Relaxed structures: amorphous Si58Mg37Zr5 oxide

A learned potential made each cell by melting and quenching, and DFT then relaxed it at 0 K.

A cell of the glass, with its volume free (Mg14O62Si22Zr2), relaxed in r2SCAN+rVV10:
100
Lattice="10.8052 0 0 0 10.8052 0 0 0 10.8052" pbc="T T T"
O 5.505 2.474 0.001
O 9.065 7.467 0.037
O 6.551 0.144 0.191
O 4.587 7.876 0.238
O 5.974 5.608 0.309
Mg 7.592 9.052 0.439
Si 10.313 8.358 0.636
O 2.862 0.826 0.768
O 3.32 5.641 0.819
O 1.747 3.132 0.916
O 10.01 3.577 0.856
Si 4.735 6.401 0.941
Si 6.501 1.634 0.993
O 7.94 2.269 1.003
Si 0.579 4.33 0.985
Mg 7.779 6.073 0.989
O 9.412 9.693 1.208
O 0.152 1.001 1.279
Si 1.676 1.616 1.479
O 6.992 7.857 1.746
O 0.254 7.658 1.783
Si 10.15 10.756 2.23
Mg 8.818 3.461 2.328
O 5.862 1.307 2.447
O 0.874 4.854 2.508
O 4.952 6.594 2.596
Mg 2.829 5.427 2.732
O 8.412 5.348 2.752
Si 6.139 7.673 3.094
O 0.483 10.03 3.114
O 1.879 1.457 3.165
Mg 0.206 6.547 3.234
O 9.065 0.428 3.353
O 2.972 9.775 3.606
O 10.146 2.781 3.687
O 5.435 8.986 3.708
O 7.669 2.558 3.826
O 2.04 6.801 3.827
Si 1.726 10.753 3.865
Si 6.294 1.658 3.987
O 3.037 4.041 4.083
Mg 1.138 3.33 4.229
O 7.214 7.175 4.205
Si 9.068 1.816 4.343
Si 8.311 5.954 4.275
O 5.162 2.572 4.653
Si 4.176 9.405 4.652
O 9.792 6.434 4.768
O 6.682 0.439 4.939
Si 4.154 3.71 5.177
Si 2.295 7.321 5.286
O 1.319 0.089 5.438
O 7.708 4.944 5.395
O 3.764 7.997 5.462
O 5.032 5.018 5.644
O 0.98 8.298 5.637
Mg 8.255 10.19 5.613
O 4.182 10.529 5.737
O 8.991 1.335 5.842
O 0.62 3.285 6.079
Si 0.698 9.728 6.405
O 3.478 3.193 6.549
Si 6.51 5.164 6.471
O 2.224 6.251 6.479
Mg 0.082 6.465 6.502
Mg 5.725 0.107 6.655
O 9.947 9.955 6.699
O 6.226 6.753 6.799
O 6.952 9.304 6.819
Mg 4.202 6.487 7.091
Mg 9.613 0.998 7.628
Si 0.236 3.666 7.557
O 10.094 5.013 7.582
O 6.577 4.209 7.725
Si 6.75 8.05 7.863
O 1.457 9.632 7.858
Si 3.154 3.679 8.041
O 1.627 4.181 8.34
O 8.036 7.138 8.345
O 0.172 7.331 8.31
O 5.081 7.919 8.434
O 5.774 0.686 8.522
O 10.324 2.567 8.513
O 3.97 4.982 8.615
O 3.298 2.338 8.922
Si 1.15 8.437 8.925
O 8.377 0.869 9.154
Zr 9.406 6.041 9.218
Si 7.012 0.057 9.341
O 2.602 7.653 9.278
O 7.092 9.225 9.328
Mg 6.194 4.339 9.617
Si 4.072 8.414 9.616
O 3.783 9.957 9.59
Mg 2.373 5.62 9.825
Zr 4.137 1.053 10.038
O 8.225 4.717 10.087
Mg 9.089 2.717 10.164
O 0.469 8.994 10.282
O 0.58 5.428 10.575

A cell of the glass, with its volume free (Mg14O62Si22Zr2), relaxed in r2SCAN+rVV10:
100
Lattice="10.9163 0 0 0 10.9163 0 0 0 10.9163" pbc="T T T"
O 6.7 1.69 0.094
O 4.256 2.358 0.182
Mg 2.87 10.913 0.158
O 2.491 5.02 0.28
O 7.988 8.671 0.344
Si 9.187 9.801 0.336
O 1.383 1.298 0.357
O 4.814 10.727 0.534
Si 8.244 1.785 0.671
Si 5.286 1.304 0.886
O 10.788 4.913 1.035
O 8.538 0.213 1.168
O 1.147 7.222 1.176
Si 1.334 5.605 1.271
O 8.373 3.273 1.361
O 10.32 9.231 1.378
O 5.89 8.273 1.583
Mg 6.739 4.607 1.692
Si 7.498 7.885 1.747
O 4.706 6.037 1.826
Si 1.172 1.159 1.949
O 7.694 6.3 1.867
O 2.315 10.831 2.14
Si 0.199 8.056 2.221
O 5.74 1.635 2.395
O 3.49 8.467 2.438
O 1.843 2.567 2.49
Si 4.782 7.5 2.529
O 10.691 0.88 2.648
O 1.777 5.205 2.788
Mg 9.608 5.221 2.761
O 10.198 7.069 3.049
O 8.031 8.77 2.96
Mg 9.074 10.481 3.146
Si 2.541 9.547 3.153
O 1.078 8.887 3.31
Si 1.389 3.791 3.489
O 8.118 1.285 3.721
O 6.845 3.615 3.652
O 10.711 3.746 3.732
Si 6.618 1.93 3.763
Mg 9.937 2.019 4.149
O 5.215 7.479 4.073
O 8.493 5.581 4.353
Mg 8.787 7.601 4.408
O 3.032 10.107 4.561
O 2.322 3.605 4.788
Si 7.376 4.596 4.901
O 5.714 1.482 4.959
O 9.306 9.529 4.993
O 10.826 0.765 5.343
Mg 4.518 0.125 5.42
O 6.063 5.388 5.395
Si 5.855 6.993 5.497
O 7.221 7.806 5.719
Mg 1.628 10.749 5.807
O 7.974 3.646 6.075
Mg 7.507 9.672 6.135
Si 10.04 10.481 6.128
Si 2.479 4.014 6.33
O 2.659 5.612 6.446
O 3.088 0.675 6.688
O 4.777 7.211 6.678
O 5.756 10.269 6.713
O 0.35 9.763 6.935
O 3.777 3.229 6.973
O 8.756 10.86 7.028
O 1.158 3.466 7.091
Si 3.549 6.512 7.46
Si 3.541 1.798 7.706
Si 7.989 3.766 7.705
O 2.68 7.789 8.014
O 7.042 5.065 8.165
O 10.874 1.322 8.297
O 9.466 3.974 8.324
Si 5.595 10.633 8.262
O 7.34 2.454 8.368
Si 0.859 2.607 8.44
O 4.895 1.257 8.463
Mg 8.628 0.813 8.746
O 3.956 5.584 8.721
Mg 0.4 10.398 8.804
O 2.441 2.068 8.879
O 4.55 9.539 8.921
Si 3.154 8.734 9.235
O 6.873 10.485 9.199
Mg 5.834 2.773 9.567
O 0.708 3.577 9.74
Si 7.007 5.687 9.679
O 2.068 9.835 9.655
O 9.689 10.185 9.817
O 6.135 7.026 9.928
O 9.202 2.003 10.318
O 8.484 5.588 10.289
Zr 9.726 4.01 10.361
O 3.614 7.848 10.519
Mg 5.981 9.091 10.526
O 6.036 4.593 10.579
Zr 4.29 5.991 10.66
Mg 2.354 2.988 10.818

A cell of the glass, with its volume free (Mg14O62Si22Zr2), relaxed in r2SCAN+rVV10:
100
Lattice="10.8491 0 0 0 10.8491 0 0 0 10.8491" pbc="T T T"
Mg 6.389 1.815 0.04
Zr 1.377 8.391 0.374
Mg 9.168 2.796 0.512
Mg 2.953 5.569 0.451
Si 4.688 7.611 0.629
O 0.208 3.044 0.681
Si 1.774 2.717 0.875
O 10.416 7.311 0.887
Si 9.037 8.186 0.966
Mg 4.505 10.632 1.027
O 2.389 10.169 1.118
Si 7.785 5.623 1.165
O 8.032 1.575 1.416
O 9.141 4.721 1.373
O 4.589 6.111 1.436
O 2.28 4.135 1.533
Zr 0.251 5.117 1.555
O 7.92 7.186 1.569
O 5.113 1.596 1.679
O 4.679 8.757 1.778
O 1.836 6.622 1.903
O 9.303 9.386 2.012
O 2.254 1.76 2.09
O 6.732 4.97 2.188
Si 1.903 0.214 2.387
O 0.304 0.277 2.622
Si 5.307 5.407 2.792
O 0.834 8.746 2.878
Si 7.976 1.608 3.026
Si 5.29 2.378 3.09
O 4.54 3.932 3.117
Si 10.407 9.77 3.097
O 0.464 3.775 3.341
Si 1.425 7.3 3.322
O 6.817 2.653 3.464
O 7.693 0.137 3.623
O 9.293 2.236 3.721
Mg 2.444 3.765 3.665
O 0.156 6.359 3.749
Mg 4.28 8.297 3.685
O 2.791 10.68 3.701
O 5.266 6.529 3.92
O 4.792 1.388 4.273
O 2.629 7.401 4.325
Si 10.352 3.121 4.518
O 9.857 9.816 4.579
Si 3.344 0.95 4.821
O 7.549 8.571 4.763
Si 8.21 9.983 4.811
O 2.512 2.295 4.904
O 9.812 4.559 5.268
Si 0.21 5.639 5.27
O 1.726 4.997 5.433
Mg 6.192 7.52 5.473
O 4.734 8.882 5.492
O 0.061 2.459 5.87
O 5.341 3.976 6.142
O 3.389 0.168 6.226
O 8.093 10.79 6.187
Mg 2.819 6.585 6.253
O 10.727 6.73 6.376
O 7.11 6.152 6.459
Mg 1.841 3.05 6.606
Si 3.733 9.478 6.613
Si 5.835 5.259 6.941
O 2.469 8.53 6.876
O 4.64 6.412 7.115
Mg 8.867 6.583 7.182
O 8.243 2.376 7.323
Mg 9.815 3.504 7.307
Si 7.961 0.842 7.495
Mg 5.47 2.65 7.603
O 3.351 2.586 7.796
Mg 0.671 8.038 7.763
O 6.302 0.733 7.909
O 9.454 8.282 7.999
O 0.806 3.989 8.116
O 4.475 9.519 8.124
O 2.006 6.437 8.189
O 6.261 4.563 8.396
O 8.909 4.954 8.354
O 6.986 9.142 8.459
O 8.81 0.051 8.677
Mg 4.096 7.446 8.754
Si 5.82 10.224 8.789
Si 8.567 9.274 8.879
Si 1.568 5.105 8.981
Si 7.647 4.488 9.259
Si 3.511 2.912 9.354
O 0.907 8.88 9.539
O 3.076 4.529 9.568
O 5.023 2.627 9.726
O 7.81 3.064 10.026
O 5.537 7.649 10.164
O 5.626 10.746 10.295
O 2.461 2.168 10.38
O 0.972 5.528 10.463
O 7.426 5.581 10.462
O 8.669 8.919 10.453
O 3.168 7.501 10.701

A cell of the glass, with its volume free (Mg14O62Si22Zr2), relaxed in r2SCAN+rVV10:
100
Lattice="10.8597 0 0 0 10.8597 0 0 0 10.8597" pbc="T T T"
Si 5.187 2.432 0.016
Si 10.362 8.41 0.042
O 8.917 9.07 0.118
Mg 9.674 2.396 0.159
Si 3.558 7.794 0.213
O 4.89 6.889 0.348
Si 8.118 10.468 0.367
O 9.014 4.236 0.487
Si 7.443 4.521 0.509
O 9.098 0.732 0.936
Mg 4.938 10.445 1.13
O 6.863 10.209 1.318
Si 0.92 3.44 1.549
O 10.673 7.781 1.499
O 2.57 7.945 1.467
Mg 1.914 9.826 1.459
O 3.132 0.396 1.605
O 4.935 2.2 1.621
O 0.788 5.057 1.687
O 2.465 3.001 1.758
O 6.873 4.94 1.965
Si 3.462 1.823 2.222
O 10.782 2.348 2.213
Mg 1.591 6.61 2.549
O 4.811 9.327 2.749
O 0.483 9.961 2.735
Si 10.477 8.59 2.964
Mg 7.064 9.467 3.129
Zr 9.868 0.707 3.23
O 9.017 9.191 3.221
O 6.191 7.293 3.25
Si 6.708 5.706 3.365
O 3.607 6.735 3.489
Si 4.719 8.016 3.606
O 3.513 1.812 3.833
O 7.953 0.979 3.894
O 0.243 7.39 3.863
O 5.469 4.953 4.138
O 2.855 4.392 4.179
O 7.976 5.723 4.305
O 10.18 4.055 4.419
Si 3.99 5.474 4.501
Mg 9.929 5.996 4.684
Si 2.944 2.901 4.859
O 10.476 0.609 4.978
O 7.079 9.782 5.097
O 4.561 8.345 5.184
Si 7.279 0.524 5.322
O 1.468 2.514 5.31
O 5.82 1.254 5.49
Si 0.221 3.517 5.57
O 3.995 3.089 6.08
O 3.992 5.963 6.054
Mg 7.886 8.358 6.077
O 0.875 4.905 6.204
Mg 7.652 5.639 6.276
O 9.222 6.888 6.294
O 6.385 7.122 6.547
Si 4.81 7.351 6.457
O 8.073 0.88 6.707
Si 4.923 1.856 6.673
Mg 10.017 0.793 6.813
O 10.365 2.817 6.901
O 3.81 0.829 7.271
O 8.189 4.323 7.485
O 1.347 6.825 7.736
O 3.908 8.012 7.654
Si 1.183 5.167 7.758
O 5.725 2.567 7.884
O 8.374 8.862 7.916
Mg 9.748 7.425 8.033
O 5.862 10.064 8.027
Si 9.477 3.639 8.057
Mg 7.411 1.643 8.433
Mg 4.441 4.19 8.392
O 2.358 4.293 8.385
Si 2.491 7.771 8.401
O 10.675 10.755 8.354
O 2.085 9.36 8.466
O 10.61 4.817 8.591
O 5.205 5.896 8.731
Si 7.136 9.388 8.778
Zr 4.12 10.591 8.869
O 9.109 2.481 9.114
Si 1.066 10.454 9.229
O 2.143 0.754 9.583
O 6.511 8.162 9.637
Mg 2.2 2.768 9.733
O 7.617 10.746 9.665
Si 5.926 6.663 9.918
O 2.654 7.147 9.868
O 10.399 7.18 9.874
O 4.05 3.265 10.123
O 5.124 0.895 10.265
O 7.205 5.807 10.425
O 3.954 9.313 10.602
O 0.667 9.596 10.63
Mg 10.58 5.284 10.747
O 6.653 3.17 10.796
O 0.627 3.274 10.774

A cell of the glass, with its volume free (Mg14O62Si22Zr2), relaxed in r2SCAN+rVV10:
100
Lattice="10.7069 0 0 0 10.7069 0 0 0 10.7069" pbc="T T T"
O 5.373 7.262 0.087
Si 10.037 5.666 0.379
O 10.311 1.686 0.547
Zr 0.554 8.637 0.623
Si 9.177 2.846 0.673
O 4.399 9.928 0.717
O 2.322 4.811 1.005
Mg 4.161 5.827 1.008
Si 5.337 8.61 0.954
O 6.929 9.114 1.047
O 4.062 2.513 1.204
O 9.724 4.294 1.177
O 0.077 6.669 1.393
O 9.324 8.893 1.422
Mg 6.099 2.79 1.461
O 5.891 4.831 1.505
O 1.307 10.423 1.546
O 8.008 2.34 1.607
Si 0.377 1.061 1.847
O 2.178 8.034 1.762
O 7.767 6.749 2.029
O 1.459 2.241 2.082
Si 7.989 8.344 2.088
Si 2.999 2.398 2.406
Mg 1.636 6.082 2.505
O 4.851 8.267 2.479
Si 6.839 5.536 2.598
Zr 3.176 9.535 2.624
O 10.046 0.852 3.038
O 3.522 5.909 2.951
O 3.503 0.942 3.093
O 6.11 1.588 3.11
O 7.68 4.396 3.33
Mg 8.095 1.561 3.371
O 7.571 8.811 3.594
O 3.013 3.346 3.724
O 5.992 6.246 3.825
Si 4.959 0.962 4.016
Si 4.423 5.967 4.233
O 4.97 10.11 4.285
Mg 5.673 8.34 4.389
O 2.28 9.28 4.423
O 9.055 2.802 4.749
Si 8.298 4.191 4.823
O 1.066 6.207 4.881
O 8.245 0.289 4.969
Mg 10.062 1.19 4.996
Si 8.156 9.428 5.024
O 9.235 5.497 5.066
Si 3.593 3.237 5.24
O 4.195 7.24 5.212
O 9.608 8.729 5.203
O 4.653 1.994 5.251
O 4.29 4.745 5.32
O 1.111 0.801 5.514
Mg 2.298 7.534 5.622
Si 1.935 10.207 5.744
O 7.044 4.202 5.856
Si 10.603 5.746 5.898
O 7.053 8.74 6.052
O 2.701 3.078 6.547
O 1.153 8.961 6.563
O 3.274 10.33 6.627
Si 10.282 8.61 6.68
O 0.027 4.578 7.014
O 10.186 7.011 7.028
Mg 4.39 5.955 7.084
Si 6.739 4.069 7.448
O 2.629 6.814 7.411
O 9.613 9.789 7.526
Mg 1.041 3.01 7.647
Si 6.475 8.58 7.64
O 5.703 7.18 7.747
O 7.083 2.511 7.844
O 5.158 4.253 7.816
O 5.56 9.911 7.845
Si 3.977 10.195 8.076
O 10.698 1.462 8.163
Mg 3.848 2.815 8.18
O 7.636 5.152 8.227
Mg 9.567 5.51 8.433
Si 9.903 0.224 8.705
O 3.815 0.911 8.836
O 7.551 8.466 8.841
Si 2.552 7.485 8.874
O 3.39 8.898 8.888
O 8.301 0.562 9.197
O 2.339 3.612 9.163
Si 7.471 1.987 9.317
Mg 6.935 6.617 9.433
O 1.148 7.875 9.575
O 3.053 6.164 9.792
O 8.569 3.071 9.882
O 0.406 5.187 9.87
O 10.279 9.978 9.973
Si 2.02 4.848 10.134
O 8.893 6.34 10.186
O 6.2 1.855 10.3
Mg 8.314 9.524 10.282
Mg 4.476 1.015 10.651

A cell of the glass, with its volume free (Mg14O62Si22Zr2), relaxed in r2SCAN+rVV10:
100
Lattice="10.703 0 0 0 10.703 0 0 0 10.703" pbc="T T T"
O 4.787 10.511 0.037
O 1.264 3.584 0.154
O 2.529 6.485 0.207
Si 5.53 9.076 0.26
Mg 8.031 8.391 0.614
Si 3.406 0.435 0.688
O 10.276 5.903 0.708
O 0.366 9.904 0.658
Mg 6.695 4.826 0.77
O 4.786 5.177 0.764
Si 4.019 6.602 0.849
Si 4.117 3.46 1.014
O 7.742 6.513 1.03
Mg 1.433 5.203 1.285
O 5.793 3.069 1.406
O 3.633 1.837 1.457
Si 9.059 5.885 1.722
O 6.195 8.959 1.749
O 2.879 10.127 1.819
O 8.799 9.562 1.993
O 8.443 4.368 2.058
Si 10.357 9.904 2.117
O 3.173 4.119 2.261
O 4.057 7.212 2.345
Mg 2.474 8.344 2.602
O 10.551 0.652 2.726
Si 6.025 2.218 2.806
O 5.543 0.702 2.906
O 7.686 2.053 2.914
O 1.436 6.512 2.877
Mg 7.209 10.297 2.876
O 9.457 6.584 3.147
O 0.41 8.79 3.08
Si 8.626 3.326 3.312
Mg 5.278 8.302 3.394
Mg 3.544 0.498 3.455
O 1.964 2 3.535
O 10.183 3.03 3.541
Si 0.191 7.194 3.583
Si 0.425 1.717 3.779
O 5.387 3.154 3.947
O 3.58 9.215 4.143
Zr 3.237 3.514 4.261
O 6.514 9.355 4.51
O 7.969 3.946 4.65
O 8.398 0.241 5.154
O 3.677 1.6 5.241
O 0.295 7.224 5.206
O 0.205 1.087 5.258
O 1.85 4.391 5.312
O 7.729 6.477 5.585
Si 3.579 8.861 5.73
Si 6.926 10.363 5.702
O 4.524 4.652 5.805
O 4.304 7.387 5.847
Mg 5.904 3.116 5.913
Si 8.287 5.025 5.851
O 6.064 1.021 5.999
Si 9.756 0.31 6.062
O 2.043 8.892 6.216
O 9.808 4.838 6.32
Si 0.567 8.274 6.441
O 10.18 9.471 6.383
O 4.473 9.966 6.496
Si 4.291 0.943 6.609
Si 4.303 5.963 6.712
O 7.274 4.277 7.015
Zr 0.966 5.084 6.956
Mg 7.212 7.622 7.008
O 7.228 9.545 7.079
O 9.436 1.195 7.373
O 2.825 0.677 7.592
O 4.727 2.223 7.618
O 2.928 5.928 7.575
O 5.623 6.18 7.713
O 0.569 7.29 7.725
O 1.373 3.289 8.117
Si 6.927 5.304 8.295
O 8.041 6.45 8.438
Mg 2.975 2.383 8.744
O 0.696 10.118 8.738
Si 2.328 10.333 8.753
Mg 7.296 10.391 8.791
Si 8.972 1.646 8.858
O 7.357 1.651 8.907
O 3.01 8.931 8.902
O 0.24 5.212 8.966
Mg 2.344 7.153 9.041
Mg 5.778 2.705 9.236
O 9.765 2.889 9.445
Mg 9.757 6.609 9.415
Si 0.505 3.699 9.485
O 6.704 4.394 9.571
O 9.174 0.256 9.747
O 9.53 8.435 9.925
Si 10.339 9.81 9.916
O 2.51 0.695 10.039
O 6.805 9.088 9.989
O 4.091 3.171 10.104
O 4.768 7.697 10.603
